Relaxed surfaces of ZrHfO4 (P-4m2)

Miller indices refer to the conventional cell with roughly a = 3.6 Å, c = 5.2 Å. A slab's termination, or an adsorbate's site, needn't be the most stable one. Unless it was free, the lattice is the bulk crystal's, which may come from another functional.

A (201) slab (7 Hf, 28 O and 7 Zr atoms), relaxed in r2SCAN with the first 16 atoms held:
42
Lattice="3.5889 0 0 0 11.0313 0 0 0 26.6962" pbc="T T F"
Hf 1.794 0.715 11.225
O 1.794 7.192 11.556
O 0 2.204 11.737
Zr 0 8.696 12.073
O 1.794 9.672 12.409
O 0 4.684 12.59
Hf 1.794 5.646 12.921
O 1.794 1.093 13.252
O 0 7.136 13.434
Zr 0 2.597 13.77
O 1.794 3.573 14.106
O 0 9.616 14.287
Hf 1.794 10.578 14.618
O 1.794 6.025 14.949
O 0 1.037 15.131
Zr 0 7.528 15.467
O 0 0.504 7.388
Hf 1.794 1.599 8.018
O 0 2.932 8.183
O 1.794 8.525 8.211
Zr 0 9.774 8.706
O 0 5.873 9.09
O 1.794 10.914 9.109
Hf 1.794 6.84 9.547
O 1.794 2.275 9.883
Zr 0 3.773 10.127
O 0 8.247 10.074
O 1.794 4.74 10.56
O 0 10.737 10.839
O 1.794 8.558 15.857
O 0 3.522 16.118
Hf 1.794 4.469 16.551
O 1.794 11.019 16.612
O 0 5.956 16.807
Zr 0 1.397 17.152
O 1.794 2.397 17.59
O 0 8.364 17.573
Hf 1.794 9.484 17.961
O 1.794 5.293 18.492
O 0 10.716 18.481
Zr 0 6.634 18.683
O 1.794 7.759 19.296
